Relaxed structures from a DFT study of an O vacancy near the interface of amorphous Al2O3 on amorphous InGaZn4O7

They can include metastable forms and reference structures, such as a clean host or a free molecule. Learned potentials proposed many of the starting structures, and made any amorphous part.

A periodic cell (Al104Ga22In22O309Zn88, charge +1, net moment 1 μB), relaxed in HSE06:
545
Lattice="11 11 0 -11 11 0 0 0 25.5228" pbc="T T T"
O -8.867 11.282 -0.002
Al 3.609 12.332 0.041
Zn 0.51 1.303 0.07
Zn 3.559 4.377 0.056
Zn 3.594 15.335 0.057
O -2.437 7.794 0.167
Al -7.463 12.331 0.181
Zn 0.545 12.331 0.193
O -5.517 14.808 0.201
O 5.542 14.883 0.171
Zn 2.352 17.848 0.185
O -2.425 18.766 0.18
Al -0.324 4.606 0.27
Zn 2.272 6.953 0.314
Al -0.307 15.58 0.311
Zn -0.478 7.925 0.415
Zn 5.086 8.632 0.352
Zn -5.922 8.652 0.365
Zn -0.46 18.882 0.426
Ga -4.373 11.52 0.486
Ga 6.624 11.484 0.474
In -3.435 5.863 0.641
O 7.003 9.723 0.566
O -4.001 9.755 0.578
O -7.82 8.777 0.737
In -3.404 16.84 0.667
O 3.196 8.832 0.753
Zn 8.544 13.312 1.336
O 3.022 5.628 1.428
O -4.997 7.226 1.404
O 6.017 7.218 1.411
Zn -2.372 13.306 1.414
O 3.019 16.593 1.417
O -0.633 1.493 1.743
O 3.955 12.874 1.691
O -0.563 12.558 1.844
O -7.286 12.862 1.895
O -0.126 4.512 2.045
O -3.217 3.964 2.084
O 0.864 7.618 2.087
In -3.255 8.477 2.11
In 7.739 8.454 2.113
O -4.163 12.381 2.096
O 6.854 12.351 2.076
O -3.215 14.976 2.068
O -0.126 15.474 2.09
O 0.806 18.572 2.09
In -5.259 14.219 2.315
In 5.723 14.197 2.282
Zn -6.516 6.514 2.367
Zn 4.483 6.541 2.387
Zn 1.369 5.716 2.536
O -2.414 6.584 2.506
Zn 1.36 16.705 2.517
Zn -8.669 8.782 2.553
Zn 2.374 8.912 2.588
O -2.369 17.579 2.551
Zn 10.702 10.849 2.736
Zn -0.273 10.91 2.826
Zn -0.094 2.826 3.001
O -1.454 9.364 2.975
O -9.345 10.596 2.95
O -1.47 20.332 2.982
O 1.691 10.692 3.058
Ga 3.063 11.97 3.055
Ga -7.928 11.743 3.214
Zn 0.341 13.823 3.16
O -6.035 15.922 3.334
O 4.889 15.885 3.341
Zn -0.511 18.671 3.543
Zn -0.453 7.742 3.559
O -7.196 7.896 3.606
O 3.816 7.944 3.614
In -2.147 4.902 3.666
O -4.014 9.547 3.691
O 6.981 9.585 3.662
In -2.072 15.834 3.652
O -6.449 10.883 3.814
O 4.43 11.033 3.834
Zn -4.593 11.623 3.844
Zn 6.35 11.642 3.845
O 2.192 13.462 3.802
O 1.973 5.525 4.409
Zn 5.281 8.988 4.446
O -5.399 13.5 4.398
O 5.619 13.53 4.368
O 1.938 16.476 4.418
Zn -5.767 9.001 4.463
In 3.485 3.914 4.629
Ga -2.343 9.989 4.631
Ga 8.669 9.99 4.619
In 3.413 14.898 4.639
O -0.767 3.467 4.656
O 10.293 11.204 4.73
O -0.764 14.456 4.687
O -0.731 11.166 4.815
O 0.997 19.401 4.809
Zn -5.274 5.774 4.891
O 0.941 8.408 4.887
Zn -5.176 16.789 4.88
O -1.065 6.351 4.982
O -1.055 17.361 5.025
Zn 2.641 7.357 5.081
Zn -9.918 10.373 5.107
Zn 2.65 18.281 5.066
Zn 1.04 10.359 5.232
O -8.587 11.96 5.175
O -3.443 5.077 5.328
O -3.386 16.018 5.321
O -3.345 11.372 5.422
O 7.687 11.391 5.391
O -4.65 7.437 5.601
O 6.46 7.43 5.595
In 0.399 4.949 5.697
Zn 4.295 11.535 5.709
Zn -6.677 11.653 5.664
In 0.375 15.899 5.747
O -2.051 8.649 5.853
O -1.955 19.706 5.905
Ga -2.869 6.902 5.956
Zn -1.585 12.503 6.002
Zn 9.369 12.472 5.966
Ga -2.778 17.893 5.969
O 4.69 4.695 6.09
O 4.635 15.633 6.093
O 5.033 9.752 6.213
O 2.447 11.298 6.189
In 6.454 14.233 6.194
In -4.516 14.27 6.207
O -6.182 9.787 6.278
Zn 1.365 1.821 6.524
In -0.22 8.015 6.638
In -0.077 19.113 6.586
O 1.785 3.696 6.655
O 1.791 14.65 6.695
O 3.315 18.579 6.842
O 3.268 7.727 6.855
Zn -4.444 10.808 6.944
Zn 6.611 10.789 6.925
O 5.402 12.465 7.043
Zn 1.524 12.707 7.017
O -5.619 12.474 7.054
O 8.223 13.489 7.142
O -2.8 13.463 7.166
O 1.094 20.797 7.175
Zn -5.545 8.132 7.277
Zn 5.398 8.145 7.26
O 0.542 6.224 7.416
Zn -7.918 9.456 7.448
Zn 2.867 9.616 7.412
O 0.551 17.294 7.403
O -0.22 1.509 7.5
O 0.809 9.556 7.459
O -0.278 12.503 7.62
O -2.289 6.908 7.768
O -2.294 17.889 7.794
Zn 4.672 5.12 7.99
Zn 4.682 16.109 7.987
Zn 2.349 6.786 8.242
O -4.752 15.047 8.215
O 6.254 15.033 8.192
Zn 2.355 17.732 8.252
O -4.29 9.544 8.386
O 6.755 9.592 8.421
Zn -1.258 2.891 8.524
Ga 1.957 3.784 8.522
O -5.396 6.726 8.581
O 5.578 6.753 8.567
Zn -10.748 10.925 8.587
Zn -6.759 12.233 8.617
Zn 4.249 12.206 8.598
Zn -1.282 13.896 8.566
Ga 1.971 14.839 8.556
Zn 0.082 10.863 8.665
Zn -3.983 13.4 8.837
Zn 7.015 13.377 8.81
Zn -3.692 5.627 8.857
O 3.859 10.324 8.941
O -8.434 13.111 8.919
O 2.56 13.131 8.912
Zn -3.703 16.649 8.856
Zn -0.8 16.782 8.939
Zn -0.762 5.742 8.956
O -7.118 10.332 8.971
O 3.086 5.099 9.113
In -2.67 8.524 9.186
In 8.35 8.539 9.187
O 3.126 16.115 9.155
O 0.372 4.006 9.393
O -2.215 4.479 9.355
O 0.383 15.083 9.397
O -2.22 15.479 9.367
O 9.627 10.149 9.55
O -1.483 10.145 9.663
O 2.275 18.828 9.772
O 2.37 7.742 9.861
O 5.718 12.393 9.945
O -5.285 12.405 9.953
O 8.604 13.044 10.04
Zn -5.311 10.231 10.097
Zn 5.713 10.235 10.079
O -2.42 13.053 10.094
O -0.54 7.136 10.276
O -9.788 10.967 10.264
O 1.18 10.97 10.285
O -0.559 18.163 10.273
O -3.451 7.098 10.449
Zn -5.45 7.254 10.44
Zn 5.538 7.289 10.422
O -3.459 18.105 10.439
In -8.136 9.616 10.724
In 2.86 9.612 10.696
Ga 8.65 11.351 10.718
Ga -2.419 11.375 10.811
In -8.819 12.702 10.999
In 2.16 12.687 11.007
Ga 1.095 18.274 11.044
Ga -2.556 3.672 11.107
Ga 1.103 7.265 11.069
Ga -2.566 14.693 11.128
Zn 3.477 5.107 11.227
O 7.309 10.269 11.227
O -6.243 8.818 11.255
O 4.779 8.863 11.258
O -3.78 10.312 11.301
Zn 3.485 16.083 11.281
Zn 0.414 4.401 11.372
Zn -0.209 9.973 11.42
Ga -5.574 13.471 11.415
Ga 5.427 13.458 11.407
O -4.384 14.897 11.374
O 6.625 14.88 11.361
Zn 0.408 15.418 11.375
Zn -0.187 20.952 11.367
O -7.27 14.188 11.528
O 3.726 14.166 11.511
Zn -1.997 6.951 11.751
O -7.487 11.318 11.829
O 3.496 11.311 11.827
Zn -2.017 17.96 11.754
O -1.388 4.928 11.851
O -1.389 15.948 11.858
O 1.712 5.767 12.047
O -6.041 6.125 11.978
O 4.944 6.147 11.956
O 1.212 8.813 12.049
O 1.72 16.787 12.027
O 1.228 19.809 12.045
O 0.737 2.658 12.142
O 9.816 11.417 12.112
O 0.725 13.67 12.14
O -1.22 11.424 12.178
O -1.56 19.666 12.64
O -1.572 8.658 12.652
Zn -4.503 5.284 12.791
Zn -4.529 16.307 12.79
O -2.521 2.617 12.88
O -2.529 13.646 12.902
Zn -6.256 7.836 13.006
Zn 4.739 7.856 12.992
Zn -3.239 9.585 13.022
Zn 7.777 9.608 12.997
Ga -0.797 1.949 13.092
O -5.35 12.62 13.144
O 5.655 12.604 13.131
Ga -0.804 12.978 13.123
Al -6.872 11.54 13.436
Al 4.126 11.534 13.428
O -2.982 6.233 13.623
O -2.992 17.24 13.621
Zn 0.041 8.578 13.703
Zn 0.045 19.585 13.693
Zn -1.315 5.274 13.806
Zn -1.326 16.281 13.811
O 3.016 7.538 13.893
O 3.016 18.539 13.894
Al 2.016 6.076 14.045
Al 2.013 17.081 14.046
O -4.644 8.328 14.105
O 6.36 8.339 14.097
Ga -3.878 13.428 14.126
Ga 7.134 13.407 14.114
Zn -6.695 14.265 14.075
Zn 4.318 14.261 14.089
Zn 1.555 2.7 14.161
O 2.726 4.436 14.242
O 0.235 6.67 14.243
Zn 1.569 13.701 14.157
O 2.732 15.44 14.226
O 0.233 17.673 14.234
O -6.764 9.989 14.348
O 4.236 9.989 14.349
O -7.816 12.673 14.279
O 3.197 12.675 14.276
O -4.817 15.068 14.343
O 6.195 15.051 14.342
O 0.197 1.228 14.397
O -0.441 3.73 14.405
O 0.215 12.238 14.403
O -0.447 14.732 14.402
O -3.775 10.635 14.61
O 7.232 10.645 14.592
O 1.251 20.631 14.849
O 1.25 9.63 14.854
Al -3.424 7.312 14.98
Al -8.134 8.925 14.959
Al 2.866 8.922 14.961
Al -3.429 18.321 14.978
Al 5.809 9.766 15.246
Al -5.199 9.762 15.254
Al -10.629 11.003 15.558
Al 0.374 11.006 15.561
O -3.202 12.886 15.775
O 7.809 12.887 15.77
O -1.954 18.823 15.849
O -1.962 7.835 15.851
O 4.345 5.687 16.02
O 1.83 6.012 16.005
O -1.28 10.429 15.967
O 9.718 10.419 15.96
Al -2.871 11.179 15.989
Al 8.133 11.18 15.982
O 4.347 16.69 16.013
O 1.823 17.01 15.992
Al -0.235 3.784 16.122
Al 0.197 6.712 16.067
Al -0.232 14.781 16.119
Al 2.966 15.442 16.149
Al -5.107 15.776 16.06
Al 5.898 15.773 16.061
Al 0.188 17.714 16.058
Al 2.966 4.434 16.155
O -4.19 6.374 16.23
O -6.413 14.242 16.162
O 4.592 14.246 16.165
O -4.193 17.378 16.228
O 1.496 3.261 16.269
O 1.502 14.262 16.262
O 5.347 11.168 16.55
O -0.894 5.426 16.595
O -7.816 8.412 16.602
O 3.185 8.408 16.604
O -5.668 11.165 16.555
O -0.896 16.422 16.588
O -4.648 8.897 16.703
O 6.373 8.902 16.695
O -3.601 4.157 16.98
Al -1.268 8.969 16.973
O -3.607 15.157 16.976
Al -1.268 19.964 16.97
O 0.33 8.191 17.075
O -10.097 11.551 17.057
O 0.912 11.55 17.059
Al -6.164 12.781 17.114
Al 4.847 12.782 17.114
O 0.331 19.19 17.07
O -1.149 13.879 17.247
O -1.15 2.886 17.255
Al 3.501 6.489 17.41
Al 3.508 17.495 17.407
Al 1.615 2.005 17.536
Al -2.449 5.364 17.547
Al 1.625 13.005 17.532
Al -3.04 13.54 17.527
Al 7.966 13.536 17.526
Al -2.454 16.366 17.539
O -3.27 11.002 17.731
O 7.742 11.011 17.725
Al -4.584 7.455 17.794
Al 6.413 7.454 17.791
Al 1.92 8.644 17.836
Al 1.917 19.648 17.835
O 3.07 4.722 17.941
O -7.719 12.533 17.945
O 3.291 12.532 17.94
O 3.069 15.731 17.932
Al -4.927 10.24 17.973
Al 6.087 10.244 17.973
O -4.838 13.336 18.21
O 6.17 13.341 18.209
O -5.983 6.565 18.439
O 5.012 6.565 18.444
O -3.223 6.597 18.565
O 2.407 7.186 18.631
O -3.229 17.591 18.564
O 2.412 18.192 18.627
O -1.521 9.434 18.672
O -1.52 20.427 18.668
O -8.803 10.036 18.841
O 2.209 10.032 18.836
O 1.09 2.938 18.934
O 1.094 13.942 18.924
Al -0.805 3.076 19.109
O -1.834 4.579 19.107
O -5.017 8.823 19.083
O 5.985 8.819 19.073
O -2.216 12.897 19.083
O 8.791 12.898 19.09
Al -0.806 14.07 19.098
O -1.839 15.57 19.093
Al -2.072 11.138 19.24
Al 8.938 11.137 19.235
Al 3.326 11.332 19.241
O -5.931 11.124 19.319
O 5.086 11.131 19.314
Al -7.69 11.338 19.25
Al 2.504 4.178 19.488
Al 2.505 15.183 19.479
Al -5.271 14.095 19.721
Al 5.736 14.107 19.716
O -4.557 4.702 20.055
O 1.138 5.283 20.082
Al -2.827 5.635 20.148
Al -5.816 5.942 20.082
Al 5.182 5.929 20.081
Al -1 8.511 20.066
O -7.066 14.1 20.116
O 3.939 14.116 20.107
O -4.561 15.687 20.054
O 1.136 16.285 20.069
Al -2.831 16.615 20.144
Al -1.008 19.494 20.06
O 0.726 8.411 20.156
O 0.719 19.402 20.152
Al 2.023 6.951 20.337
O 10.665 11.246 20.267
O -0.337 11.252 20.259
Al 2.021 17.95 20.329
Al -9.833 10.137 20.424
Al 1.17 10.149 20.413
O -1.679 7.008 20.466
O 7.748 10.81 20.547
O -1.68 17.986 20.461
Al 5.046 8.633 20.564
Al -5.962 8.654 20.572
O -3.261 10.819 20.564
O 3.568 16.585 20.643
O 3.57 5.564 20.651
Al -4.918 11.342 20.84
O -8.567 11.415 20.793
O 2.44 11.42 20.776
Al 6.097 11.346 20.852
O -0.471 14.023 20.937
O -0.468 3.023 20.953
O -7.695 8.341 20.97
O 3.317 8.319 20.973
O -5.102 13.062 21.146
O 5.902 13.073 21.139
O 5.852 7.15 21.198
O -5.159 7.168 21.198
Al 0.567 4.356 21.434
Al 0.567 15.352 21.418
O -1.497 9.199 21.642
O 5.288 9.983 21.645
O -1.507 20.175 21.637
Al -0.257 1.418 21.67
O -5.71 9.998 21.669
Al -0.263 12.422 21.664
Al 4.261 13.635 21.842
Al -6.739 13.623 21.852
O -2.655 5.57 22.019
O -2.646 16.534 22.017
O 2.175 3.749 22.067
O 1.835 6.628 22.14
O 2.182 14.769 22.056
O 1.828 17.628 22.13
Al -1.993 7.316 22.185
Al -2.612 10.496 22.229
Al 8.398 10.491 22.212
Al -1.994 18.284 22.179
O 0.937 10.086 22.349
O -10.068 10.067 22.357
Al 3.277 5.322 22.517
O -1.778 12.136 22.521
O 9.226 12.128 22.516
Al 3.28 16.34 22.507
Al -8.656 11.309 22.583
Al 2.344 11.322 22.562
Al -8.038 8.078 22.728
Al 2.981 8.061 22.737
O -7.049 12.147 22.775
O 3.955 12.148 22.754
O 4.71 15.083 22.822
O 1.065 12.617 22.923
O -6.302 15.057 22.851
O 1.058 1.597 22.957
O -0.235 4.842 22.952
O 7.627 7.887 23.038
O -3.381 7.953 23.015
O -4.179 11.33 23.041
O 6.821 11.326 22.966
O -0.225 15.814 22.951
Al -5.039 7.239 23.085
Al 5.966 7.193 23.094
O -6.804 6.844 23.172
O 4.204 6.814 23.171
Al -2.06 4.601 23.32
O -0.576 7.509 23.259
Al -2.061 15.581 23.336
O -0.586 18.485 23.256
Al -0.394 9.322 23.356
Al -5.958 10.596 23.398
Al 5.056 10.561 23.364
O -3.458 14.376 23.419
O 7.547 14.393 23.382
Al -0.404 20.297 23.358
O -7.758 9.849 23.485
O 3.248 9.849 23.471
Al 7.873 12.67 23.505
Al 0.801 6.373 23.632
Al -3.101 12.66 23.559
Al 0.785 17.353 23.619
Al 1.654 3.251 23.786
Al 1.648 14.254 23.765
O 8.944 9.942 23.875
O -2.04 9.963 23.889
Al -4.976 15.185 24.042
Al 6.041 15.229 23.998
O 2.277 5.078 24.103
O -5.255 8.897 24.094
O 5.75 8.866 24.074
O 2.297 16.1 24.101
O -4.483 5.894 24.213
O 1.93 7.875 24.198
O 1.898 18.879 24.176
O -4.497 16.851 24.255
Al -3.309 8.918 24.552
Al 7.7 8.877 24.551
O -8.032 13.704 24.848
O 3.014 13.717 24.754
Al -8.908 9.549 24.996
Al 2.112 9.572 24.986
O 0.343 3.156 25.056
O -1.949 4.763 25.102
O 0.294 9.549 25.064
O 5.028 11.396 25.068
O 0.39 14.152 25.081
O -1.924 15.745 25.114
O 0.269 20.534 25.07
O -6.016 11.439 25.158
O 7.978 12.467 25.225
O -2.978 12.478 25.283
O 0.344 6.173 25.399
O 0.36 17.14 25.395
O 2.167 11.311 25.519
